Crystal record: CoNi4Cu3 (Cmmm)

This crystal was built from Ni5Ag3 (Cmmm; itself a constructed crystal) by replacing 20% of the Ni by Co in an ordered pattern, then replacing Ag by Cu.

The geometry is from r2SCAN (our DFT code, 500 eV cutoff) under symmetry constraints. Values from the hybrid HSE06 (our DFT code), PBEsol (VASP) and the machine-learned potential PET-OMat-S follow a separate relaxation.

Computing times, on virtual CPUs of a shared AMD EPYC server
Method | k-points | One run
r2SCAN (our DFT code) | 7×7×10 | 2.5 min on 1 CPU
PBEsol (VASP) | 7×7×10 | not given
r2SCAN+rVV10 (our DFT code) | 7×7×10 | 96 s on 1 CPU
HSE06 (our DFT code) | 6×6×8 | 3.9 min on 8 CPUs
HISS (our DFT code) | 6×6×8 | 3.3 min on 12 CPUs
PET-OMat-S | n/a | under 1 s on 1 CPU
One run is the wall time to compute the 8-atom cell from scratch, at fixed geometry with those k-points, plus any analysis of its bands, orbitals and charges, which differs between methods.

r2SCAN tends to overstate a metal's moments. HSE06 tends to make a metal's bands too wide and its moments too large, so a GGA is often nearer to measurement. The density of states is a broadened average over interpolated bands, and can be 20% or more from the value at the Fermi level itself. The spins were started parallel, and another order may lie lower.

Formation energy (eV/atom): r2SCAN gives 0.057, PBEsol gives 0.059, PET-OMat-S gives 0.058
Spin moment per atom (μB): r2SCAN gives 0.53, HSE06 gives 0.67, PBEsol gives 0.46
Volume per atom (Å³): r2SCAN gives 10.90, PBEsol gives 10.73, PET-OMat-S gives 11.13
Bulk modulus (GPa): PET-OMat-S gives 180
Density of states at E_F (states/eV per atom): r2SCAN gives 0.73, HSE06 gives 0.28, PBEsol gives 1.10

It has no band gap in r2SCAN, and the states at the Fermi level are mainly Ni d. It has none in HSE06 or HISS either.

At 0 K, PET-OMat-S finds no imaginary vibration in a supercell of 64 atoms. In r2SCAN it is unstable against its elements.

The crystal is orthorhombic (Cmmm). Its primitive cell in extended XYZ format, in Å:
8
Lattice="3.4265 -3.5731 0 3.4265 3.5731 0 0 0 3.562" pbc="T T T"
Co 0 0 0
Ni 1.713 1.787 0
Ni 1.713 -1.787 0
Ni 1.651 0 1.781
Ni 5.202 0 1.781
Cu 3.427 0 0
Cu 3.427 -1.743 1.781
Cu 3.427 1.743 1.781